Relaxed structures: Pnma P2O5(100) on P63mc CdSe(11-20)

3 cells of P2O5(100) on 2 of CdSe(11-20), with [001] along [0001]; the film is strained by +2.3% and −0.7% in the plane and −1.0% along its normal. The learned potential PET-MAD placed the film on the substrate, for up to three pairs of terminations. DFT then relaxed up to 6 Å on each side of the interface, with the rest of the substrate held and the rest of the film rigid, and the same atoms of each slab alone.

The interface (44 Cd, 120 O, 48 P and 44 Se atoms), relaxed in r2SCAN+rVV10:
256
Lattice="7.0487 0 0 0 14.9942 0 0 0 56" pbc="T T F"
Se 0.739 2.359 6.601
Se 4.264 5.131 6.601
Se 0.739 9.856 6.601
Se 4.264 12.628 6.601
Cd 3.142 2.926 7.298
Cd 6.669 4.565 7.296
Cd 3.142 10.423 7.298
Cd 6.669 12.062 7.296
Cd 7.027 1.241 8.843
Cd 3.5 6.252 8.842
Cd 7.027 8.738 8.843
Cd 3.5 13.749 8.842
Se 4.348 1.275 8.937
Se 0.823 6.218 8.936
Se 4.348 8.772 8.937
Se 0.823 13.715 8.936
Se 0.837 2.482 11.05
Cd 3.493 2.511 11.117
Se 4.361 5.013 11.051
Cd 7.017 4.984 11.118
Se 0.837 9.98 11.05
Cd 3.493 10.008 11.117
Se 4.361 12.511 11.051
Cd 7.017 12.481 11.118
Se 4.394 1.25 13.237
Cd 7.047 1.25 13.237
Se 0.87 6.248 13.237
Cd 3.523 6.248 13.237
Se 4.394 8.747 13.237
Cd 7.047 8.747 13.237
Se 0.87 13.745 13.237
Cd 3.523 13.745 13.237
Se 0.87 2.499 15.402
Cd 3.523 2.499 15.402
Se 4.394 4.998 15.402
Cd 7.047 4.998 15.402
Se 0.87 9.996 15.402
Cd 3.523 9.996 15.402
Se 4.394 12.495 15.402
Cd 7.047 12.495 15.402
Se 4.394 1.25 17.566
Cd 7.047 1.25 17.566
Se 0.87 6.248 17.566
Cd 3.523 6.248 17.566
Se 4.394 8.747 17.566
Cd 7.047 8.747 17.566
Se 0.87 13.745 17.566
Cd 3.523 13.745 17.566
Se 0.87 2.499 19.73
Cd 3.523 2.499 19.73
Se 4.394 4.998 19.73
Cd 7.047 4.998 19.73
Se 0.87 9.996 19.73
Cd 3.523 9.996 19.73
Se 4.394 12.495 19.73
Cd 7.047 12.495 19.73
Se 4.394 1.25 21.894
Cd 7.047 1.25 21.894
Se 0.87 6.248 21.894
Cd 3.523 6.248 21.894
Se 4.394 8.747 21.894
Cd 7.047 8.747 21.894
Se 0.87 13.745 21.894
Cd 3.523 13.745 21.894
Cd 3.516 2.511 24.022
Cd 7.037 4.929 24.003
Se 0.87 10.088 23.998
Cd 3.522 10.065 23.99
Se 0.865 2.441 24.085
Se 4.384 5.013 24.079
Se 4.371 12.571 24.11
Cd 7.03 12.596 24.095
Se 0.88 6.264 26.104
Cd 0.041 8.756 26.114
Se 4.42 8.798 26.134
Se 4.415 1.272 26.197
Cd 3.54 6.3 26.268
Se 0.807 13.73 26.349
Cd 3.482 13.769 26.33
Cd 0.031 1.297 26.363
Cd 3.318 3.058 27.722
Cd 3.211 10.431 27.777
Cd 6.746 4.87 27.971
Cd 6.686 11.963 27.973
Se 0.9 2.635 28.43
Se 0.834 9.713 28.407
Se 4.28 5.27 28.566
Se 4.262 12.63 28.555
O 6.864 6.315 30.388
O 6.67 11.597 30.644
O 6.551 1.133 30.684
P 0.362 6.344 31.723
P 0.276 1.299 31.882
P 0.33 11.425 31.887
O 1.189 2.607 32.017
O 1.297 5.102 32.048
O 1.269 7.617 32.02
O 1.219 10.112 32.026
O 3.929 6.371 32.148
O 1.32 0.126 32.162
O 4.024 11.39 32.25
O 1.352 12.597 32.189
O 4.018 1.322 32.289
P 1.312 3.842 33.01
O 6.403 6.354 32.957
P 1.314 8.859 33.004
P 1.37 13.872 33.13
O 6.473 1.365 33.232
O 6.469 11.36 33.189
P 4.846 6.357 33.262
O 2.857 8.881 33.35
P 4.9 1.347 33.43
O 2.855 3.8 33.357
P 4.895 11.369 33.4
O 2.903 13.876 33.483
O 0.364 3.879 34.101
O 0.362 8.837 34.09
O 4.775 5.097 34.228
O 4.784 7.612 34.238
O 0.387 13.864 34.188
O 4.788 10.079 34.322
O 4.822 0.093 34.405
O 4.787 2.632 34.358
O 4.81 12.614 34.382
P 3.842 3.87 34.583
P 3.848 8.84 34.577
P 3.891 13.855 34.698
O 2.098 6.347 34.946
O 2.116 1.345 34.963
O 2.116 11.345 34.961
O 3.305 3.913 35.936
O 3.313 8.814 35.93
O 3.351 13.843 36.051
P 1.604 1.363 36.325
P 1.606 6.361 36.317
P 1.605 11.36 36.324
O 0.689 2.613 36.629
O 0.689 7.611 36.629
O 0.689 12.609 36.629
O 0.671 0.14 36.672
O 0.671 5.138 36.672
O 0.671 10.136 36.672
O 5.145 1.333 36.772
O 5.145 6.331 36.772
O 5.145 11.329 36.772
O 2.632 1.373 37.509
O 2.632 6.372 37.509
O 2.632 11.37 37.509
P 0.653 3.858 37.604
P 0.653 8.856 37.604
P 0.653 13.854 37.604
P 4.179 1.358 37.842
P 4.179 6.356 37.842
P 4.179 11.354 37.842
O 6.154 3.873 37.934
O 6.154 8.871 37.934
O 6.154 13.869 37.934
O 1.617 3.831 38.675
O 1.617 8.829 38.675
O 1.617 13.827 38.675
O 4.215 0.112 38.812
O 4.197 2.636 38.777
O 4.215 5.11 38.812
O 4.197 7.634 38.777
O 4.215 10.108 38.812
O 4.197 12.632 38.777
P 5.125 3.858 39.119
P 5.125 8.856 39.119
P 5.125 13.854 39.119
O 6.866 1.358 39.443
O 6.866 6.356 39.443
O 6.866 11.354 39.443
O 5.63 3.843 40.483
O 5.63 8.841 40.483
O 5.63 13.839 40.483
P 0.325 1.332 40.806
P 0.325 6.33 40.806
P 0.325 11.328 40.806
O 1.23 0.077 41.108
O 1.23 5.075 41.108
O 1.23 10.073 41.108
O 3.836 1.364 41.246
O 1.256 2.551 41.15
O 3.836 6.362 41.246
O 1.256 7.549 41.15
O 3.836 11.36 41.246
O 1.256 12.547 41.15
O 6.344 1.322 41.99
O 6.344 6.32 41.99
O 6.344 11.318 41.99
P 1.272 3.832 42.082
P 1.272 8.829 42.082
P 1.272 13.828 42.082
P 4.797 1.338 42.32
P 4.797 6.336 42.32
P 4.797 11.334 42.32
O 2.818 3.819 42.413
O 2.818 8.817 42.413
O 2.818 13.815 42.413
O 0.309 3.853 43.154
O 0.309 8.851 43.154
O 0.309 13.849 43.154
O 4.778 0.056 43.25
O 4.757 2.581 43.294
O 4.778 5.054 43.25
O 4.757 7.579 43.294
O 4.778 10.052 43.25
O 4.757 12.577 43.294
P 3.846 3.832 43.599
P 3.846 8.83 43.599
P 3.846 13.828 43.599
O 2.099 1.333 43.964
O 2.099 6.331 43.964
O 2.099 11.329 43.964
O 3.339 3.847 44.964
O 3.339 8.845 44.964
O 3.339 13.843 44.964
P 1.565 1.331 45.318
P 1.565 6.329 45.318
P 1.565 11.327 45.318
O 0.636 0.095 45.62
O 0.636 2.569 45.616
O 0.636 5.093 45.62
O 0.636 7.567 45.616
O 0.636 10.091 45.62
O 0.636 12.565 45.616
O 5.064 1.33 45.805
O 5.064 6.328 45.805
O 5.064 11.326 45.805
O 2.558 1.335 46.538
O 2.558 6.333 46.538
O 2.558 11.331 46.538
P 0.549 3.83 46.582
P 0.549 8.828 46.582
P 0.549 13.826 46.582
O 6.034 3.829 46.832
O 6.034 8.827 46.832
O 6.034 13.825 46.832
P 4.1 1.329 46.881
P 4.1 6.327 46.881
P 4.1 11.325 46.881
O 1.432 3.83 47.722
O 1.432 8.828 47.722
O 1.432 13.826 47.722
O 4.15 0.077 47.854
O 4.157 2.577 47.86
O 4.15 5.075 47.854
O 4.157 7.575 47.86
O 4.15 10.073 47.854
O 4.157 12.573 47.86
P 5.106 3.829 48.126
P 5.106 8.827 48.126
P 5.106 13.825 48.126
O 5.741 3.833 49.417
O 5.741 8.831 49.417
O 5.741 13.829 49.417

The strained slab of Pnma P2O5(100) alone (120 O and 48 P atoms), relaxed in r2SCAN+rVV10:
168
Lattice="7.0487 0 0 0 14.9942 0 0 0 32" pbc="T T F"
O 6.735 1.364 6.554
O 6.735 6.362 6.554
O 6.735 11.36 6.555
P 0.328 1.37 7.841
P 0.328 6.368 7.84
P 0.328 11.367 7.841
O 1.284 0.124 8.114
O 1.274 2.625 8.106
O 1.284 5.122 8.114
O 1.274 7.623 8.106
O 1.284 10.12 8.114
O 1.274 12.621 8.107
O 3.986 1.37 8.255
O 3.986 6.368 8.255
O 3.986 11.366 8.255
O 6.444 1.369 9.134
P 1.333 3.87 9.084
O 6.444 6.368 9.134
P 1.333 8.869 9.084
O 6.444 11.366 9.134
P 1.333 13.867 9.085
P 4.88 1.367 9.387
O 2.873 3.863 9.434
P 4.88 6.365 9.387
O 2.874 8.861 9.434
P 4.88 11.363 9.387
O 2.874 13.859 9.435
O 0.37 3.87 10.163
O 0.37 8.868 10.163
O 0.371 13.866 10.164
O 4.799 0.102 10.347
O 4.798 5.101 10.347
O 4.798 10.098 10.347
O 4.796 2.626 10.354
O 4.797 7.625 10.354
O 4.797 12.623 10.355
P 3.866 3.865 10.653
P 3.866 8.864 10.653
P 3.866 13.861 10.654
O 2.105 1.352 10.995
O 2.105 6.349 10.995
O 2.104 11.347 10.995
O 3.333 3.864 12.007
O 3.333 8.863 12.008
O 3.333 13.86 12.008
P 1.597 1.366 12.36
P 1.597 6.364 12.36
P 1.597 11.362 12.36
O 0.663 0.143 12.71
O 0.681 2.615 12.667
O 0.663 5.141 12.71
O 0.681 7.614 12.667
O 0.663 10.139 12.71
O 0.681 12.612 12.667
O 5.136 1.336 12.81
O 5.136 6.334 12.81
O 5.136 11.332 12.81
O 2.624 1.376 13.547
O 2.624 6.374 13.547
O 2.624 11.372 13.547
P 0.645 3.861 13.642
P 0.645 8.859 13.642
P 0.645 13.857 13.642
P 4.171 1.361 13.88
P 4.171 6.359 13.88
P 4.171 11.357 13.88
O 6.146 3.875 13.972
O 6.146 8.873 13.972
O 6.146 13.871 13.972
O 1.608 3.834 14.713
O 1.608 8.832 14.713
O 1.608 13.83 14.713
O 4.188 2.639 14.815
O 4.188 7.637 14.815
O 4.188 12.635 14.815
O 4.207 0.114 14.851
O 4.207 5.112 14.851
O 4.207 10.111 14.851
P 5.117 3.86 15.157
P 5.117 8.858 15.157
P 5.117 13.857 15.157
O 6.858 1.361 15.481
O 6.858 6.359 15.481
O 6.858 11.357 15.481
O 5.622 3.846 16.522
O 5.622 8.844 16.522
O 5.622 13.842 16.522
P 0.317 1.334 16.844
P 0.317 6.332 16.844
P 0.317 11.331 16.844
O 1.222 0.08 17.146
O 1.222 5.078 17.146
O 1.222 10.076 17.146
O 1.248 2.554 17.189
O 1.248 7.552 17.189
O 1.248 12.55 17.189
O 3.828 1.366 17.284
O 3.828 6.365 17.284
O 3.828 11.363 17.284
O 6.336 1.325 18.029
O 6.336 6.323 18.029
O 6.336 11.321 18.029
P 1.264 3.834 18.12
P 1.264 8.832 18.12
P 1.264 13.83 18.12
P 4.789 1.341 18.358
P 4.789 6.339 18.358
P 4.789 11.337 18.358
O 2.81 3.821 18.452
O 2.81 8.82 18.452
O 2.81 13.818 18.452
O 0.3 3.856 19.192
O 0.3 8.854 19.192
O 0.3 13.852 19.192
O 4.77 0.058 19.288
O 4.749 2.584 19.332
O 4.77 5.056 19.288
O 4.749 7.582 19.332
O 4.77 10.054 19.288
O 4.749 12.58 19.332
P 3.837 3.834 19.637
P 3.837 8.833 19.637
P 3.837 13.831 19.637
O 2.091 1.336 20.003
O 2.091 6.334 20.003
O 2.091 11.332 20.003
O 3.331 3.85 21.002
O 3.331 8.848 21.002
O 3.331 13.846 21.002
P 1.557 1.334 21.356
P 1.557 6.332 21.356
P 1.557 11.33 21.356
O 0.627 0.098 21.658
O 0.628 2.571 21.654
O 0.627 5.096 21.658
O 0.628 7.569 21.654
O 0.627 10.094 21.658
O 0.628 12.568 21.654
O 5.056 1.333 21.844
O 5.056 6.331 21.844
O 5.056 11.329 21.844
O 2.55 1.338 22.576
P 0.541 3.833 22.62
O 2.55 6.336 22.576
P 0.541 8.831 22.62
O 2.55 11.334 22.576
P 0.541 13.829 22.62
P 4.092 1.332 22.919
O 6.026 3.831 22.87
P 4.092 6.33 22.919
O 6.026 8.829 22.87
P 4.092 11.328 22.919
O 6.026 13.827 22.87
O 1.424 3.833 23.76
O 1.424 8.831 23.76
O 1.424 13.829 23.76
O 4.142 0.079 23.892
O 4.149 2.579 23.898
O 4.142 5.077 23.892
O 4.149 7.578 23.898
O 4.142 10.075 23.892
O 4.149 12.576 23.898
P 5.098 3.832 24.165
P 5.098 8.83 24.165
P 5.098 13.828 24.165
O 5.733 3.836 25.455
O 5.733 8.834 25.455
O 5.733 13.832 25.455
